Relaxed surfaces of Ru2AlAs (P21)

Miller indices refer to the conventional cell with roughly a = 4.8 Å, b = 4.8 Å, c = 4.8 Å, beta = 90.3°. A slab's termination, or an adsorbate's site, needn't be the most stable one. Unless it was free, the lattice is the bulk crystal's, which may come from another functional.

A (100) slab (6 Al, 6 As and 12 Ru atoms), relaxed in r2SCAN:
24
Lattice="4.7718 0 0 0 4.8362 0 0 0 27.8916" pbc="T T F"
Ru 3.041 3.247 7.43
As 0.648 4.023 7.402
Al 2.958 0.826 8.221
Ru 0.653 1.734 8.422
Ru 4.456 4.19 9.665
Al 2.172 3.2 9.767
As 4.529 1.58 10.623
Ru 2.026 0.658 10.859
Ru 3.326 3.055 12.132
As 0.83 3.994 12.341
Al 3.142 0.748 13.174
Ru 0.899 1.771 13.342
Ru 4.642 4.189 14.549
Al 2.399 3.166 14.718
As 4.711 1.576 15.55
Ru 2.216 0.636 15.759
Ru 3.516 3.076 17.032
As 1.013 3.998 17.269
Al 3.369 0.782 18.125
Ru 1.086 1.772 18.226
Ru 0.116 4.152 19.47
Al 2.583 3.244 19.671
Ru 2.501 0.829 20.462
As 0.121 1.605 20.49

A (102) slab (10 Al, 10 As and 20 Ru atoms), relaxed in r2SCAN:
40
Lattice="4.8362 0 0 0 10.7734 0 0 0 23.6191" pbc="T T F"
As 0.726 7.985 7.174
Ru 1.798 2.757 7.345
Al 1.706 0.163 7.406
Al 4.086 1.694 7.397
As 3.158 4.811 7.519
Ru 0.685 5.524 7.465
Ru 3.086 7.253 7.704
Ru 4.207 9.882 7.88
Ru 0.644 1.212 9.444
As 0.815 3.635 9.377
Ru 1.746 9.269 9.415
Al 1.624 6.504 9.561
Al 4.066 8.198 9.697
Ru 4.091 5.461 9.815
As 3.236 0.333 9.885
Ru 3.032 2.721 9.883
Ru 1.73 4.809 11.556
Ru 0.638 7.534 11.586
As 0.81 9.946 11.6
Al 1.639 2.043 11.79
Al 4.058 3.787 11.829
As 3.228 6.657 12.019
Ru 3.056 9.068 12.033
Ru 4.148 1.02 12.063
Ru 0.614 3.108 13.736
As 0.818 5.496 13.734
Ru 1.673 0.368 13.804
Al 1.648 8.405 13.922
Al 4.043 10.099 14.058
As 3.233 2.195 14.242
Ru 3.063 4.617 14.175
Ru 4.164 7.334 14.204
Ru 1.789 6.72 15.739
Ru 0.668 9.35 15.915
As 0.74 1.018 16.1
Ru 3.103 0.306 16.154
Al 1.668 4.135 16.222
Al 4.124 5.666 16.213
Ru 4.216 3.072 16.274
As 3.144 8.618 16.446

A (001) slab (6 Al, 6 As and 12 Ru atoms), relaxed in r2SCAN with the first 8 atoms held:
24
Lattice="4.8362 0 0 0 4.9236 0 0 0 27.514" pbc="T T F"
Ru 4.171 2.851 11.978
Al 1.643 3.879 12.21
Al 4.062 0.485 13.015
Ru 1.753 1.513 13.247
As 3.235 2.98 14.49
Ru 0.623 3.961 14.457
Ru 3.041 0.217 15.536
As 0.817 1.198 15.503
Al 1.677 4.051 7.428
Ru 4.094 3.117 7.515
Al 4.093 0.652 8.023
Ru 1.724 1.657 8.512
As 3.175 3.181 9.719
Ru 0.635 4.149 9.72
As 0.8 1.379 10.737
Ru 3.049 0.409 10.784
Ru 4.165 2.669 16.739
Al 1.642 3.717 17.001
Al 4.082 0.295 17.79
Ru 1.71 1.345 17.904
Ru 0.629 3.657 19.227
As 3.143 2.828 19.401
Ru 3.128 0.319 20.06
As 0.694 1.03 20.163
